Relaxed structures: Zr3GaC2

One point defect at a time was put into Zr3GaC2: Zr-on-Ga antisite; Zr interstitial. The perfect cell has 36 atoms. Its lattice was held, and the atoms relaxed.

Zr3GaC2 (P63/mmc), relaxed in r2SCAN (VASP):
{"group": "P6_3/mmc", "cell": {"a": 3.346, "c": 19.477}, "sites": [["C", "4f", "1/3", "2/3", 0.5726], ["Ga", "2b", 0, 0, 0.25], ["Zr", "2a", 0, 0, 0], ["Zr", "4f", "1/3", "2/3", 0.1333]]}

Zr3GaC2 (P63/mmc), relaxed in PBEsol (VASP):
{"group": "P6_3/mmc", "cell": {"a": 3.316, "c": 19.368}, "sites": [["C", "4f", "1/3", "2/3", 0.5723], ["Ga", "2b", 0, 0, 0.25], ["Zr", "2a", 0, 0, 0], ["Zr", "4f", "1/3", "2/3", 0.133]]}

A neutral Zr-on-Ga antisite in Zr3GaC2 (P63/mmc), 36-atom cell, relaxed in r2SCAN (VASP):
{"group": "P-62m", "cell": {"a": 5.796, "c": 19.477}, "sites": [["C", "6i", 0, 0.3336, 0.1761], ["C", "6i", 0, 0.668, 0.3198], ["Ga", "1a", 0, 0, 0], ["Ga", "2c", "1/3", "2/3", 0], ["Ga", "2d", "1/3", "2/3", 0.5], ["Zr", "1b", 0, 0, 0.5], ["Zr", "2e", 0, 0, 0.2492], ["Zr", "4h", "1/3", "2/3", 0.2491], ["Zr", "6i", 0, 0.34, 0.3825], ["Zr", "6i", 0, 0.6672, 0.1158]]}

A neutral Zr-on-Ga antisite in Zr3GaC2 (P63/mmc), 36-atom cell, relaxed in PBEsol (VASP):
{"group": "P-62m", "cell": {"a": 5.743, "c": 19.368}, "sites": [["C", "6i", 0, 0.3336, 0.3233], ["C", "6i", 0, 0.6682, 0.1799], ["Ga", "1b", 0, 0, 0.5], ["Ga", "2c", "1/3", "2/3", 0], ["Ga", "2d", "1/3", "2/3", 0.5], ["Zr", "1a", 0, 0, 0], ["Zr", "2e", 0, 0, 0.2508], ["Zr", "4h", "1/3", "2/3", 0.2508], ["Zr", "6i", 0, 0.3391, 0.1176], ["Zr", "6i", 0, 0.6671, 0.3837]]}

A neutral Zr interstitial in Zr3GaC2 (P63/mmc), 36-atom cell, relaxed in r2SCAN (VASP):
{"group": "Amm2", "cell": {"a": 19.477, "b": 10.038, "c": 5.796}, "sites": [["C", "4c", 0.1858, 0, 0.3159], ["C", "4c", 0.3279, 0, 0.6524], ["C", "8f", 0.1855, 0.168, 0.8202], ["C", "8f", 0.3278, 0.1666, 0.1523], ["Ga", "2a", 0, 0, 0.3251], ["Ga", "2b", 0.5, 0, 0.9851], ["Ga", "4d", 0, 0.2229, 0.4857], ["Ga", "4e", 0.5, 0.1667, 0.4853], ["Zr", "2a", 0, 0, 0.8535], ["Zr", "4c", 0.1273, 0, 0.6481], ["Zr", "4c", 0.2562, 0, 0.9851], ["Zr", "4c", 0.3878, 0, 0.3188], ["Zr", "8f", 0.1229, 0.1643, 0.1527], ["Zr", "8f", 0.2557, 0.1676, 0.486], ["Zr", "8f", 0.3881, 0.1667, 0.8189]]}

A neutral Zr interstitial in Zr3GaC2 (P63/mmc), 36-atom cell, relaxed in PBEsol (VASP) (doubtful: a reported test of magnetic order or of stability may not show what is said of it):
{"group": "Amm2", "cell": {"a": 19.368, "b": 9.948, "c": 5.743}, "sites": [["C", "4c", 0.1727, 0, 0.3476], ["C", "4c", 0.3142, 0, 0.6844], ["C", "8f", 0.1728, 0.1666, 0.8477], ["C", "8f", 0.3147, 0.168, 0.1797], ["Ga", "2a", 0, 0, 0.0146], ["Ga", "2b", 0.5, 0, 0.6777], ["Ga", "4d", 0, 0.1665, 0.5142], ["Ga", "4e", 0.5, 0.2238, 0.5119], ["Zr", "2b", 0.5, 0, 0.1495], ["Zr", "4c", 0.1129, 0, 0.6811], ["Zr", "4c", 0.244, 0, 0.015], ["Zr", "4c", 0.3729, 0, 0.3526], ["Zr", "8f", 0.1126, 0.1667, 0.181], ["Zr", "8f", 0.2445, 0.1675, 0.514], ["Zr", "8f", 0.377, 0.1644, 0.8471]]}
